Relaxed structures: P63mc AlN(10-10) on P4/nmm BaHBr(001)

4 cells of AlN(10-10) on 3 of BaHBr(001), with [1-210] along [110]; the film is strained by +3.0% and −3.6% in the plane and +0.1% along its normal. The learned potential PET-MAD placed the film on the substrate, for up to three pairs of terminations. DFT then relaxed up to 6 Å on each side of the interface, with the rest of the substrate held and the rest of the film rigid, and the same atoms of each slab alone.

The interface (56 Al, 18 Ba, 18 Br, 18 H and 56 N atoms), relaxed in r2SCAN+rVV10:
166
Lattice="4.5178 4.5178 0 -9.0355 4.5178 0 0 0 53.76" pbc="T T F"
Br -6.777 4.52 7.316
Br -2.26 4.52 7.316
Br 2.258 4.52 7.316
Ba -4.517 2.261 8.49
Ba 0 2.261 8.49
Ba -4.517 6.778 8.49
H 0 0 9.901
H -2.264 2.257 9.901
H 2.254 2.257 9.901
H -4.518 4.518 9.901
H 0 4.518 9.901
H -2.264 6.775 9.901
Ba -6.781 4.521 11.319
Ba -2.264 4.521 11.319
Ba 2.254 4.521 11.319
Br -4.518 2.259 12.405
Br 0 2.259 12.405
Br -4.518 6.777 12.405
Br -6.777 4.518 14.695
Br -2.259 4.518 14.695
Br 2.259 4.518 14.695
Ba -4.518 2.259 15.791
Ba 0 2.259 15.791
Ba -4.518 6.777 15.791
H 0 0 17.219
H -2.259 2.259 17.219
H 2.259 2.259 17.219
H -4.518 4.518 17.219
H 0 4.518 17.219
H -2.259 6.777 17.219
Ba -6.777 4.518 18.647
Ba -2.259 4.518 18.647
Ba 2.259 4.518 18.647
Br -4.518 2.259 19.743
Br 0 2.259 19.743
Br -4.518 6.777 19.743
Br -6.777 4.518 22.034
Br -2.259 4.518 22.034
Br 2.259 4.518 22.034
Ba 0.001 2.256 23.073
Ba -4.521 6.778 23.074
Ba 0.006 6.77 23.208
H -2.157 2.192 24.532
H 0.065 4.413 24.533
H -4.56 4.606 24.497
H -2.349 6.817 24.498
H 2.251 2.269 24.618
H 4.505 4.522 24.618
Ba -6.79 4.528 25.936
Ba -2.237 4.493 25.983
Ba 2.279 4.493 26.01
Br -4.538 2.278 26.583
Br -4.34 6.594 27.049
Br -0.149 2.399 27.195
N -2.162 4.383 29.437
Al -0.896 3.117 29.596
N -7.76 5.461 29.583
Al -4.349 6.571 29.614
N -5.628 7.847 29.592
N 0.107 6.63 29.677
Al -6.526 4.228 29.85
Al 1.353 5.384 29.863
Al -3.619 3.638 30.324
Al -1.419 5.839 30.325
Al -0.263 0.242 30.358
N -1.569 1.592 30.409
Al 1.978 2.482 30.359
N 0.628 3.789 30.412
N -4.947 4.979 30.386
N -2.759 7.168 30.388
Al -1.969 1.966 32.242
N -3.296 3.286 32.212
Al 0.254 4.189 32.242
Al -5.353 5.341 32.236
N -1.067 5.514 32.213
N -6.693 6.65 32.223
Al -3.121 7.573 32.236
N -4.431 8.912 32.223
Al 0.859 1.361 33.087
Al -4.789 2.491 33.063
N -0.473 2.692 33.098
Al 3.107 3.63 33.078
N -6.126 3.828 33.063
Al -2.54 4.759 33.091
N 1.77 4.967 33.066
N -3.87 6.089 33.094
Al -0.847 3.066 34.895
Al -6.495 4.195 34.895
N -2.177 4.396 34.902
Al 1.412 5.325 34.895
N -7.825 5.526 34.902
Al -4.236 6.454 34.895
N 0.081 6.655 34.902
N -5.566 7.784 34.902
Al -0.283 0.242 35.781
N -1.613 1.573 35.773
Al 1.976 2.501 35.781
Al -3.671 3.631 35.781
N 0.646 3.832 35.773
N -5.001 4.961 35.773
Al -1.412 5.889 35.781
N -2.742 7.22 35.773
Al -1.977 1.936 37.585
N -3.307 3.267 37.592
Al 0.282 4.195 37.585
Al -5.365 5.325 37.585
N -1.048 5.526 37.592
N -6.695 6.655 37.592
Al -3.106 7.584 37.585
N -4.436 8.914 37.592
Al 0.847 1.372 38.471
Al -4.8 2.501 38.471
N -0.484 2.702 38.463
Al 3.106 3.631 38.471
N -6.131 3.832 38.463
Al -2.542 4.76 38.471
N 1.775 4.961 38.463
N -3.872 6.09 38.463
Al -0.847 3.066 40.275
Al -6.495 4.195 40.275
N -2.177 4.396 40.282
Al 1.412 5.325 40.275
N -7.825 5.526 40.282
Al -4.236 6.454 40.275
N 0.081 6.655 40.282
N -5.566 7.784 40.282
Al -0.283 0.242 41.161
N -1.613 1.573 41.154
Al 1.976 2.501 41.161
Al -3.671 3.631 41.161
N 0.646 3.832 41.154
N -5.001 4.961 41.154
Al -1.412 5.889 41.161
N -2.742 7.22 41.154
Al -1.97 1.929 42.972
N -3.303 3.262 42.974
Al 0.289 4.187 42.972
Al -5.358 5.317 42.972
N -1.045 5.521 42.974
N -6.692 6.651 42.974
Al -3.099 7.576 42.972
N -4.433 8.909 42.974
Al 0.839 1.379 43.806
Al -4.808 2.508 43.806
N -0.485 2.703 43.838
Al 3.098 3.637 43.806
N -6.133 3.832 43.838
Al -2.549 4.767 43.806
N 1.774 4.962 43.838
N -3.874 6.091 43.838
Al -0.833 3.05 45.723
Al -6.48 4.18 45.723
N -2.165 4.38 45.66
Al 1.426 5.309 45.723
N -7.812 5.51 45.66
Al -4.221 6.439 45.723
N 0.094 6.639 45.66
N -5.553 7.769 45.66
Al -0.363 0.32 46.295
Al 1.896 2.579 46.295
Al -3.751 3.708 46.295
Al -1.492 5.967 46.295
N -1.606 1.563 46.489
N 0.653 3.822 46.489
N -4.994 4.951 46.489
N -2.735 7.21 46.489

The strained slab of P63mc AlN(10-10) alone (56 Al and 56 N atoms), relaxed in r2SCAN+rVV10:
112
Lattice="4.5178 4.5178 0 -9.0355 4.5178 0 0 0 30.24" pbc="T T F"
N -2.158 4.375 6.658
N -7.805 5.504 6.658
N 0.101 6.634 6.658
N -5.546 7.763 6.658
Al -0.915 3.131 6.849
Al -6.562 4.261 6.849
Al 1.344 5.39 6.849
Al -4.303 6.52 6.849
Al -0.258 0.215 7.418
Al 2.001 2.474 7.418
Al -3.646 3.604 7.418
Al -1.387 5.862 7.418
N -1.587 1.545 7.491
N 0.672 3.804 7.491
N -4.976 4.933 7.491
N -2.717 7.192 7.491
Al -1.975 1.933 9.335
N -3.299 3.256 9.307
Al 0.284 4.192 9.335
Al -5.364 5.321 9.335
N -1.04 5.515 9.307
N -6.687 6.645 9.307
Al -3.105 7.58 9.335
N -4.428 8.904 9.307
Al 0.863 1.354 10.169
Al -4.785 2.484 10.169
N -0.472 2.688 10.174
Al 3.121 3.613 10.169
N -6.119 3.818 10.174
Al -2.526 4.743 10.169
N 1.787 4.947 10.174
N -3.86 6.077 10.174
Al -0.839 3.056 11.987
Al -6.486 4.186 11.987
N -2.169 4.386 11.994
Al 1.42 5.315 11.987
N -7.816 5.516 11.994
Al -4.228 6.444 11.987
N 0.09 6.645 11.994
N -5.557 7.775 11.994
Al -0.274 0.232 12.873
N -1.605 1.563 12.866
Al 1.984 2.491 12.873
Al -3.663 3.621 12.873
N 0.654 3.822 12.866
N -4.993 4.951 12.866
Al -1.404 5.88 12.873
N -2.734 7.21 12.866
Al -1.969 1.927 14.677
N -3.299 3.257 14.684
Al 0.29 4.186 14.677
Al -5.357 5.315 14.677
N -1.04 5.516 14.684
N -6.687 6.645 14.684
Al -3.098 7.574 14.677
N -4.428 8.904 14.684
Al 0.855 1.362 15.563
Al -4.792 2.491 15.563
N -0.475 2.692 15.556
Al 3.114 3.621 15.563
N -6.122 3.822 15.556
Al -2.533 4.75 15.563
N 1.784 4.951 15.556
N -3.864 6.081 15.556
Al -0.839 3.056 17.367
Al -6.486 4.186 17.367
N -2.169 4.386 17.374
Al 1.42 5.315 17.367
N -7.816 5.516 17.374
Al -4.228 6.444 17.367
N 0.09 6.645 17.374
N -5.557 7.775 17.374
N -1.605 1.563 18.246
N 0.654 3.822 18.246
N -4.993 4.951 18.246
N -2.734 7.21 18.246
Al -0.274 0.232 18.253
Al 1.984 2.491 18.253
Al -3.663 3.621 18.253
Al -1.404 5.88 18.253
Al -1.962 1.919 20.064
N -3.295 3.252 20.066
Al 0.297 4.178 20.064
Al -5.35 5.307 20.064
N -1.036 5.511 20.066
N -6.683 6.641 20.066
Al -3.091 7.566 20.064
N -4.425 8.9 20.066
Al 0.847 1.369 20.899
Al -4.8 2.498 20.899
N -0.477 2.693 20.931
Al 3.106 3.628 20.899
N -6.124 3.822 20.931
Al -2.541 4.757 20.899
N 1.782 4.952 20.931
N -3.865 6.081 20.931
Al -0.825 3.04 22.816
Al -6.472 4.17 22.816
N -2.157 4.371 22.752
Al 1.434 5.299 22.816
N -7.804 5.5 22.752
Al -4.213 6.429 22.816
N 0.102 6.629 22.752
N -5.545 7.759 22.752
Al -0.354 0.31 23.388
Al 1.904 2.569 23.388
Al -3.743 3.698 23.388
Al -1.484 5.957 23.388
N -1.598 1.553 23.582
N 0.661 3.812 23.582
N -4.986 4.941 23.582
N -2.727 7.2 23.582
